Relaxed structures from a DFT study of a regular O atom near the interface of amorphous SiO2 on amorphous InGaZnO4

They can include metastable forms and reference structures, such as a clean host or a free molecule. Learned potentials proposed many of the starting structures, and made any amorphous part.

A reaction's end (Ga20HIn20O150Si35Zn20, charge +1), relaxed in r2SCAN:
246
Lattice="11 0 0 0 11 0 0 0 26.3236" pbc="T T T"
O 6.886 4.55 0.008
Si 9.331 10.094 0.104
O 4.755 10.297 0.074
O 7.637 9.973 0.181
O 9.774 0.564 0.449
O 6.73 1.898 0.423
O 1.565 7.486 0.513
Zn 8.847 2.161 0.606
O 4.649 3.758 0.581
Zn 0.458 5.801 0.57
Ga 6.292 0.159 0.73
O 2.167 2.515 0.729
O 2.103 10.426 0.818
In 5.407 5.811 0.915
O 9.553 6.04 0.989
O 6.636 7.491 1.155
O 10.019 9.052 1.175
In 8.633 7.592 1.879
Ga 0.945 8.745 1.881
Zn 3.017 3.889 1.966
In 1.917 1.018 2.195
O 9.064 3.246 2.185
O 1.085 4.752 2.184
O 6.076 10.792 2.499
O 4.316 5.43 2.678
Zn 4.646 9.385 2.693
Ga 10.713 3.63 2.846
O 2.756 8.47 2.828
O 0.008 7.5 3.083
O 0.758 10.257 3.15
O 6.023 2.857 3.17
O 0.48 2.04 3.331
O 3.535 10.95 3.328
O 3.164 2.56 3.45
Zn 7.881 2.501 3.477
O 8.184 8.552 3.668
Ga 5.567 4.528 3.771
Zn 3.7 7.011 3.753
Zn 7.445 10.302 3.842
O 7.025 5.648 3.91
Zn 0.848 5.928 3.873
In 5.057 1.222 4.012
Ga 2.282 9.848 4.14
O 8.582 0.842 4.229
O 5.164 8.247 4.285
O 10.391 4.556 4.483
In 10.667 0.619 4.641
In 9.994 8.186 4.776
Zn 6.869 7.429 4.862
O 2.442 6.162 4.955
Ga 2.567 2.226 5.171
In 8.424 4.948 5.342
O 6.224 10.921 5.288
O 1.762 0.577 5.409
O 4.781 4.588 5.44
O 7.329 3.15 5.577
O 2.655 9.04 5.71
O 10.455 9.882 5.774
O 4.264 1.896 5.928
O 8.627 6.96 5.85
Zn 5.098 9.362 5.976
O 0.237 7.035 6.112
In 7.948 1.199 6.348
O 10.147 1.869 6.299
O 1.88 3.579 6.288
Zn 10.886 3.664 6.269
Ga 3.177 4.984 6.282
Ga 1.954 7.535 6.504
Ga 5.667 3.508 6.701
O 6.228 7.974 6.975
O 9.475 4.771 7.265
In 2.025 10.51 7.257
O 3.185 6.445 7.429
Ga 10.017 6.635 7.476
O 6.146 1.854 7.594
O 4.266 10.155 7.576
Ga 4.521 0.979 7.68
O 6.578 4.909 7.651
Zn 9.996 9.857 7.656
O 8.085 10.53 7.657
O 4.02 3.943 7.913
Ga 7.521 8.782 8.005
Zn 5.334 6.579 8.093
O 1.604 8.628 8.173
O 2.769 1.291 8.264
Zn 10.427 1.69 8.314
O 9.245 8.118 8.294
O 8.534 2.216 8.395
O 0.334 10.991 8.445
Ga 2.433 3.075 8.489
Ga 8.013 4.028 8.512
O 0.602 3.256 8.838
O 0.383 6.15 8.751
Ga 6.892 1.491 9.325
In 2.239 7.034 9.415
O 4.369 7.622 9.509
O 5.089 0.7 9.668
Ga 10.776 4.706 9.674
Zn 4.955 4.099 9.833
O 6.918 8.96 9.78
In 4.81 9.598 9.752
O 8.926 4.928 9.88
O 6.746 3.275 9.953
Zn 0.949 9.711 9.992
O 3.244 3.114 10.28
O 5.979 5.752 10.481
O 3.178 5.731 10.737
O 2.882 10.158 10.735
O 7.608 0.721 10.819
O 10.352 10.441 10.844
In 3.228 1.171 10.958
In 8.395 9.86 10.97
Ga 7.658 5.445 11.148
H 7.587 7.662 11.057
O 1.358 8.084 11.148
Ga 4.644 6.702 11.339
O 9.71 2.52 11.436
O 0.455 4.984 11.378
Zn 2.291 4.224 11.55
O 8.256 7.167 11.578
Ga 10.632 0.979 11.863
O 1.325 1.697 11.94
In 7.682 2.49 11.918
O 4.772 8.48 12.043
O 5.63 2.447 12.366
In 0.414 6.839 12.518
Zn 10.385 3.896 12.617
O 7.628 4.473 12.676
In 2.738 9.043 12.71
O 7.608 9.485 12.879
O 3.558 1.012 13.082
O 4.582 5.67 13.111
O 9.891 0.071 13.374
O 2.413 4.202 13.496
O 2.275 6.916 13.498
Zn 8.438 7.801 13.525
O 10.302 8.377 13.482
Ga 5.757 9.165 13.534
Si 5.053 1.47 13.562
O 10.139 5.582 13.641
O 5.92 0.097 13.674
O 1.303 10.112 13.734
Si 3.154 5.611 13.948
Zn 7.883 0.124 13.991
In 1.899 2.092 13.994
In 5.92 4.151 13.958
O 8.178 2.044 14.092
O 10.821 2.7 14.092
Si 10.758 9.846 14.052
O 6.614 7.713 14.407
O 4.073 9.206 14.507
O 5.026 2.473 14.806
Si 9.469 2.528 14.983
Si 9.729 5.46 15.217
O 9.094 4.011 15.539
O 3.454 5.621 15.529
O 8.63 6.65 15.46
O 6.371 5.257 15.561
Si 6.972 6.707 15.65
O 10.258 9.92 15.616
O 2.081 2.038 15.971
O 0.04 5.678 16.117
Si 4.036 9.679 16.078
O 9.793 1.495 16.18
O 5.374 10.566 16.278
O 7.881 10.791 16.391
O 2.729 10.53 16.463
Si 9.508 10.959 16.607
Si 2.456 1.005 17.124
O 4.408 3.73 17.097
Si 3.585 5.094 17.06
O 6.605 7.397 17.054
O 4.18 8.449 17.102
Si 6.502 0.172 17.236
O 6.307 1.768 17.396
O 2.075 4.912 17.634
Si 0.567 5.492 17.633
Si 5.22 7.497 17.897
O 3.778 1.398 17.997
Si 4.959 2.503 17.962
O 4.422 6.106 18.012
O 9.923 10.716 18.133
O 1.252 0.91 18.196
O 0.562 6.982 18.273
O 10.564 4.529 18.469
O 6.497 10.503 18.708
Si 10.899 0.684 19.018
O 10.054 2.047 19.249
O 5.718 8.075 19.333
O 5.357 3.049 19.441
O 2.595 8.101 19.593
Si 10.326 3.554 19.743
Si 1.154 7.365 19.717
Si 5.865 9.604 19.897
O 4.335 9.973 20.304
O 0.239 0.006 20.432
O 3.118 3.974 20.422
O 0.161 8.373 20.499
O 1.35 6.004 20.554
O 0.647 3.493 20.66
Si 4.699 3.833 20.677
O 9.106 4.091 20.689
Si 3.326 8.833 20.849
O 5.248 5.353 20.856
Si 1.772 4.546 21.081
O 6.718 9.778 21.248
Si 0.595 9.713 21.317
O 4.051 7.67 21.735
O 2.171 9.593 21.687
O 4.953 3.014 22.045
Si 5.008 6.406 22.061
Si 8.821 3.957 22.277
O 6.478 6.952 22.414
O 7.536 3.027 22.541
O 1.923 4.689 22.679
O 10.82 9.814 22.709
Si 6.745 10.364 22.779
O 6.064 0.828 22.875
O 8.893 8.037 22.857
Si 6.104 2.426 23.007
O 10.16 3.417 23.004
O 8.541 5.404 23.02
O 8.325 10.603 23.102
Si 7.847 6.875 23.223
O 4.367 5.568 23.322
Si 9.431 9.475 23.412
O 6.077 9.361 23.834
Si 2.919 5.054 23.884
O 5.778 2.881 24.534
Si 10.572 3.432 24.576
O 2.353 6.344 24.709
O 0.743 2.347 24.824
O 2.975 3.699 24.791
O 7.567 6.913 24.834
O 9.708 9.434 24.996
O 2.996 0.921 25.139
O 2.839 9.087 25.073
O 10.906 4.925 25.171
O 9.136 3.164 25.328
Si 2.253 2.371 25.431
In 8.71 5.263 25.629
In 6.185 8.456 25.633
Si 2.756 7.57 25.692
Si 3.156 10.471 25.9
Si 5.953 3.213 26.104
O 4.311 7.274 26.166

A reaction's end (Ga20HIn20O150Si35Zn20, charge +1), relaxed in HSE06:
246
Lattice="11 0 0 0 11 0 0 0 26.3236" pbc="T T T"
O 6.871 4.554 0.009
O 4.749 10.317 0.028
Si 9.312 10.083 0.089
O 7.621 9.968 0.177
O 9.756 0.552 0.414
O 6.708 1.898 0.415
O 1.558 7.492 0.523
Zn 8.841 2.155 0.562
O 4.64 3.764 0.563
Zn 0.43 5.81 0.577
Ga 6.271 0.156 0.714
O 2.155 2.496 0.716
O 2.124 10.437 0.816
In 5.389 5.808 0.906
O 9.524 6.053 0.993
O 6.636 7.472 1.118
O 9.996 9.05 1.168
In 8.607 7.612 1.857
Ga 0.938 8.732 1.899
Zn 3.009 3.868 1.952
In 1.905 1.005 2.19
O 9.073 3.208 2.167
O 1.058 4.73 2.181
O 6.051 10.781 2.482
O 4.331 5.418 2.676
Zn 4.615 9.386 2.719
O 2.738 8.466 2.844
Ga 10.704 3.599 2.855
O 0.001 7.491 3.09
O 0.751 10.253 3.127
O 6.014 2.839 3.202
O 0.469 2.012 3.344
O 3.142 2.537 3.427
Zn 7.872 2.469 3.436
O 3.511 10.941 3.352
O 8.174 8.539 3.661
Ga 5.555 4.511 3.79
Zn 3.68 6.996 3.758
Zn 7.417 10.294 3.843
O 7.018 5.616 3.937
Zn 0.83 5.902 3.865
In 5.039 1.204 4.003
O 8.564 0.83 4.233
Ga 2.246 9.844 4.156
O 5.153 8.227 4.288
O 10.365 4.523 4.489
In 10.64 0.601 4.651
In 9.971 8.155 4.765
O 2.422 6.144 4.947
Zn 6.855 7.402 4.856
Ga 2.544 2.199 5.144
O 6.19 10.911 5.278
O 1.734 0.556 5.4
In 8.421 4.937 5.351
O 4.758 4.578 5.452
O 7.303 3.166 5.62
O 2.623 9.014 5.718
O 10.553 9.823 5.734
O 4.241 1.876 5.889
O 8.612 6.952 5.854
Zn 5.085 9.327 5.979
O 0.194 7.015 6.123
In 7.91 1.224 6.346
O 10.096 1.845 6.307
O 1.863 3.547 6.258
Zn 10.865 3.634 6.293
Ga 3.147 4.969 6.285
Ga 1.902 7.518 6.511
Ga 5.652 3.526 6.724
O 6.244 7.963 6.993
In 1.984 10.48 7.244
O 9.442 4.765 7.274
O 2.997 6.369 7.459
Ga 9.999 6.608 7.489
O 8.196 10.489 7.463
Ga 4.483 0.982 7.611
O 6.107 1.843 7.609
Zn 10.048 9.79 7.606
O 4.256 10.157 7.56
O 6.57 4.911 7.689
O 3.982 3.882 7.888
Ga 7.537 8.845 7.936
O 2.734 1.247 8.184
O 1.59 8.62 8.196
Zn 10.346 1.641 8.319
O 8.46 2.206 8.448
Ga 2.378 3.01 8.433
Zn 5.668 6.624 8.362
O 9.214 8.077 8.354
Ga 7.977 4.016 8.546
O 0.307 10.967 8.457
O 0.552 3.236 8.75
O 0.334 6.169 8.819
Ga 6.765 1.533 9.402
In 2.287 6.971 9.399
O 4.353 7.651 9.508
O 6.852 9.168 9.635
O 5.013 0.727 9.692
Ga 10.797 4.656 9.67
In 4.743 9.636 9.681
Zn 4.808 4.092 9.786
O 6.613 3.344 9.94
O 8.953 4.832 9.91
Zn 0.924 9.659 9.989
O 3.11 3.025 10.236
O 6.311 6.186 10.422
H 9.392 7.367 10.368
O 3.503 5.569 10.576
O 2.86 10.129 10.757
O 7.616 0.796 10.862
In 8.3 9.846 10.923
O 10.291 10.377 10.86
In 3.172 1.131 10.987
O 1.405 8.004 11.11
Ga 7.909 5.758 11.159
O 0.554 4.962 11.342
Ga 4.787 6.749 11.309
O 9.147 7.209 11.3
O 9.783 2.523 11.451
Zn 2.396 4.272 11.528
In 7.757 2.691 11.819
Ga 10.612 0.921 11.854
O 1.31 1.591 12.007
O 4.773 8.482 12.082
O 5.749 2.535 12.385
In 0.278 6.866 12.422
Zn 10.577 3.851 12.633
O 7.633 4.677 12.592
In 2.736 8.957 12.717
O 7.616 9.422 12.839
O 3.643 1.13 13.058
O 4.601 5.715 13.084
O 9.935 0.057 13.413
O 2.237 6.872 13.416
Si 5.146 1.536 13.546
O 2.486 4.183 13.463
Ga 5.761 9.19 13.549
O 5.972 0.126 13.629
O 10.198 5.546 13.645
O 10.397 8.393 13.621
Zn 7.925 0.217 13.803
O 1.375 10.115 13.76
In 5.965 4.213 13.905
Si 3.163 5.623 13.915
Zn 8.547 8.067 13.879
In 1.95 2.074 14.004
O 8.256 2.117 14.004
Si 10.842 9.882 14.126
O 10.892 2.716 14.157
O 6.675 7.825 14.535
O 4.093 9.238 14.516
O 5.143 2.517 14.798
Si 9.498 2.552 14.976
Si 9.77 5.454 15.208
O 9.11 4.026 15.543
O 6.38 5.295 15.522
O 3.454 5.637 15.499
O 8.666 6.651 15.464
Si 7.007 6.715 15.697
O 10.305 9.968 15.67
O 2.13 1.982 15.968
O 0.057 5.694 16.126
Si 4.08 9.692 16.091
O 9.758 1.519 16.183
O 5.393 10.616 16.268
O 2.763 10.495 16.531
O 7.896 10.785 16.46
Si 9.507 10.993 16.644
Si 3.596 5.11 17.033
O 4.409 3.74 17.08
O 6.682 7.325 17.142
O 4.285 8.447 17.079
Si 2.488 0.986 17.151
Si 6.511 0.194 17.257
O 6.323 1.788 17.424
O 2.091 4.936 17.616
Si 0.584 5.512 17.637
Si 5.266 7.483 17.921
O 3.801 1.413 18.013
Si 4.969 2.528 17.961
O 4.431 6.114 17.993
O 1.281 0.917 18.217
O 9.947 10.747 18.16
O 0.574 6.999 18.276
O 10.586 4.548 18.473
O 6.465 10.513 18.72
Si 10.929 0.704 19.039
O 10.088 2.067 19.251
O 5.349 3.092 19.433
O 5.721 8.08 19.358
O 2.596 8.12 19.6
Si 10.336 3.574 19.742
Si 1.157 7.386 19.72
Si 5.858 9.613 19.912
O 4.333 9.975 20.331
O 3.111 3.989 20.45
O 0.26 0.028 20.454
O 0.164 8.395 20.495
O 1.354 6.027 20.555
O 0.643 3.525 20.675
Si 4.692 3.848 20.683
O 9.099 4.093 20.668
O 5.238 5.364 20.869
Si 3.322 8.838 20.865
Si 1.767 4.573 21.094
Si 0.599 9.724 21.327
O 6.721 9.796 21.251
O 4.036 7.671 21.747
O 2.17 9.594 21.704
O 4.96 3.011 22.035
Si 4.994 6.412 22.073
Si 8.814 3.967 22.255
O 6.457 6.962 22.429
O 7.536 3.033 22.526
O 1.903 4.725 22.689
O 10.818 9.811 22.714
O 8.88 8.044 22.836
Si 6.753 10.375 22.78
O 6.074 0.837 22.883
Si 6.11 2.433 23
O 10.148 3.435 22.991
O 8.53 5.417 22.971
O 8.333 10.61 23.095
Si 7.844 6.877 23.204
O 4.349 5.572 23.328
Si 9.424 9.472 23.403
O 6.094 9.372 23.836
Si 2.905 5.061 23.893
O 5.786 2.894 24.523
Si 10.551 3.459 24.561
O 2.35 6.341 24.735
O 0.716 2.373 24.823
O 2.953 3.696 24.782
O 7.576 6.906 24.814
O 9.683 9.413 24.988
O 2.959 0.92 25.109
O 2.823 9.087 25.074
O 10.872 4.947 25.166
O 9.117 3.192 25.309
Si 2.227 2.369 25.419
In 8.691 5.275 25.639
In 6.186 8.449 25.614
Si 2.748 7.578 25.703
Si 3.148 10.48 25.882
Si 5.945 3.217 26.094
O 4.303 7.284 26.173

A reaction's end (Ga20HIn20O150Si35Zn20, charge +1), relaxed in HSE06:
246
Lattice="11 0 0 0 11 0 0 0 26.3236" pbc="T T T"
O 4.761 10.307 0.037
Si 9.319 10.074 0.094
O 7.628 9.956 0.178
O 9.762 0.541 0.426
O 6.723 1.889 0.408
O 1.565 7.485 0.516
Zn 8.853 2.148 0.557
O 4.657 3.75 0.555
Zn 0.431 5.804 0.589
Ga 6.286 0.15 0.72
O 2.177 2.495 0.721
O 2.135 10.435 0.817
In 5.396 5.794 0.885
O 9.519 6.045 0.986
O 6.623 7.471 1.122
O 9.994 9.04 1.178
In 8.594 7.604 1.841
Ga 0.958 8.718 1.896
Zn 3.027 3.858 1.962
In 1.925 1.001 2.193
O 9.078 3.192 2.171
O 1.064 4.716 2.187
O 6.077 10.772 2.49
O 4.355 5.4 2.668
Zn 4.638 9.375 2.708
O 2.76 8.458 2.835
Ga 10.71 3.585 2.854
O 0.029 7.466 3.072
O 0.77 10.235 3.13
O 6.026 2.824 3.198
O 0.474 1.994 3.338
O 3.534 10.933 3.347
Zn 7.882 2.431 3.428
O 3.153 2.524 3.439
Zn 3.705 6.983 3.74
O 8.178 8.499 3.678
Ga 5.568 4.494 3.794
Zn 0.852 5.88 3.877
Zn 7.422 10.262 3.865
In 5.061 1.188 4.018
O 7.025 5.61 3.976
O 8.575 0.8 4.244
Ga 2.273 9.834 4.151
O 5.172 8.215 4.279
O 10.366 4.495 4.494
In 10.656 0.577 4.637
In 9.99 8.129 4.732
O 2.461 6.126 4.934
Zn 6.86 7.386 4.889
Ga 2.571 2.179 5.161
O 6.195 10.88 5.294
O 1.752 0.534 5.405
In 8.414 4.893 5.365
O 4.767 4.548 5.452
O 7.293 3.127 5.612
O 2.697 9.007 5.706
O 10.591 9.784 5.71
O 4.265 1.856 5.907
O 8.676 6.924 5.904
Zn 5.034 9.31 5.97
O 0.246 6.99 6.053
O 10.11 1.778 6.329
O 1.874 3.531 6.256
Zn 10.879 3.565 6.274
Ga 3.161 4.954 6.286
In 7.924 1.223 6.362
Ga 1.941 7.517 6.491
Ga 5.65 3.497 6.735
O 6.251 7.935 6.98
O 9.465 4.686 7.247
In 2.023 10.47 7.257
Ga 10.051 6.49 7.368
O 8.242 10.425 7.408
O 3.001 6.355 7.458
O 6.127 1.81 7.629
Zn 10.092 9.882 7.551
O 4.272 10.141 7.593
Ga 4.494 0.965 7.653
O 6.591 4.897 7.665
O 3.996 3.873 7.894
Ga 7.44 8.902 7.943
O 1.56 8.607 8.133
O 2.736 1.253 8.178
Zn 10.357 1.661 8.377
Ga 2.385 3.015 8.448
Zn 5.665 6.595 8.387
O 9.191 7.988 8.354
O 8.467 2.198 8.462
O 0.332 10.974 8.479
Ga 7.946 4.003 8.603
O 0.554 3.251 8.757
O 0.306 6.176 8.765
H 9.341 7.793 9.294
Ga 6.749 1.528 9.442
In 2.268 6.992 9.386
O 4.341 7.664 9.49
O 4.993 0.724 9.714
Ga 10.764 4.678 9.656
O 6.869 9.186 9.655
Zn 4.799 4.103 9.825
In 4.727 9.634 9.775
O 6.6 3.339 9.94
O 8.928 4.921 9.889
Zn 0.915 9.713 10.04
O 3.099 3.038 10.246
O 6.275 6.16 10.415
O 3.469 5.586 10.556
O 2.822 10.15 10.77
O 7.605 0.79 10.877
O 10.265 10.416 10.859
In 3.133 1.152 11.024
In 8.294 9.834 11.027
O 1.354 8.02 11.063
Ga 7.908 5.839 11.203
O 0.516 4.999 11.312
Ga 4.761 6.753 11.312
O 9.748 2.546 11.452
Zn 2.349 4.304 11.516
O 8.971 7.297 11.591
Ga 10.571 0.945 11.898
In 7.728 2.675 11.877
O 1.271 1.626 12.007
O 4.743 8.524 12.042
In 0.133 6.927 12.349
O 5.699 2.536 12.368
Zn 10.562 3.873 12.627
O 7.582 4.668 12.58
In 2.687 8.942 12.745
O 7.569 9.512 12.911
O 3.593 1.155 13.081
O 4.552 5.737 13.059
O 9.893 0.061 13.432
O 2.441 4.204 13.448
O 2.184 6.889 13.373
Zn 8.491 7.874 13.513
Ga 5.737 9.207 13.546
Si 5.102 1.565 13.553
O 5.911 0.158 13.672
O 10.228 5.533 13.65
O 10.373 8.402 13.669
O 1.337 10.141 13.739
In 5.932 4.254 13.903
Si 3.109 5.65 13.89
Zn 7.874 0.21 13.965
In 1.911 2.104 14.018
O 8.221 2.124 14.042
O 10.854 2.708 14.143
Si 10.809 9.886 14.143
O 6.618 7.725 14.36
O 4.07 9.228 14.515
O 5.096 2.568 14.787
Si 9.475 2.578 14.993
Si 9.757 5.488 15.2
O 8.641 6.672 15.395
O 9.107 4.056 15.55
O 6.367 5.302 15.538
O 3.424 5.657 15.472
Si 6.992 6.74 15.61
O 10.348 10.025 15.706
O 2.084 2.034 15.986
O 0.028 5.738 16.141
Si 4.046 9.706 16.084
O 9.742 1.562 16.215
O 5.384 10.592 16.274
O 7.888 10.823 16.409
O 2.741 10.543 16.488
Si 9.505 0.026 16.65
Si 3.587 5.137 17.007
O 6.636 7.441 17.012
Si 2.455 1.015 17.145
O 4.376 3.754 17.068
O 4.203 8.476 17.098
Si 6.504 0.203 17.238
O 6.292 1.795 17.392
O 2.087 4.985 17.612
Si 0.572 5.541 17.638
Si 4.945 2.541 17.94
O 4.458 6.13 17.946
Si 5.256 7.52 17.862
O 3.772 1.431 18.008
O 1.251 0.909 18.215
O 9.893 10.777 18.182
O 0.557 7.018 18.301
O 10.592 4.56 18.479
O 6.493 10.536 18.708
Si 10.904 0.713 19.051
O 10.078 2.083 19.275
O 5.747 8.092 19.303
O 5.348 3.101 19.41
O 2.601 8.124 19.606
Si 10.341 3.592 19.748
Si 1.162 7.392 19.735
Si 5.881 9.613 19.884
O 4.356 9.975 20.308
O 3.121 3.99 20.45
O 0.25 0.032 20.462
O 0.177 8.399 20.522
O 1.369 6.034 20.569
O 0.651 3.53 20.675
Si 4.704 3.853 20.667
O 9.115 4.125 20.685
O 5.244 5.371 20.855
Si 3.339 8.85 20.856
Si 1.778 4.575 21.093
O 6.737 9.78 21.233
Si 0.615 9.736 21.336
O 4.06 7.685 21.739
O 2.192 9.618 21.696
O 4.988 3.016 22.017
Si 5.007 6.417 22.061
Si 8.832 3.969 22.268
O 6.476 6.951 22.422
O 7.561 3.025 22.53
O 1.914 4.712 22.691
O 10.841 9.815 22.731
O 8.903 8.034 22.843
Si 6.766 10.364 22.761
O 6.091 0.83 22.857
Si 6.129 2.425 22.984
O 10.17 3.436 22.997
O 8.539 5.407 23.017
O 8.345 10.597 23.086
Si 7.854 6.878 23.212
O 4.359 5.577 23.317
Si 9.442 9.467 23.405
O 6.101 9.37 23.823
Si 2.918 5.061 23.887
O 5.796 2.875 24.511
Si 10.574 3.454 24.566
O 2.358 6.343 24.722
O 0.738 2.369 24.83
O 2.972 3.7 24.785
O 7.577 6.918 24.822
O 9.693 9.409 24.992
O 2.982 0.92 25.117
O 2.834 9.086 25.074
O 10.89 4.941 25.174
O 9.138 3.184 25.309
Si 2.25 2.371 25.423
In 8.703 5.27 25.618
In 6.184 8.451 25.606
Si 2.755 7.574 25.694
Si 3.161 10.477 25.885
Si 5.96 3.205 26.079
O 4.309 7.276 26.164
O 6.883 4.547 26.311
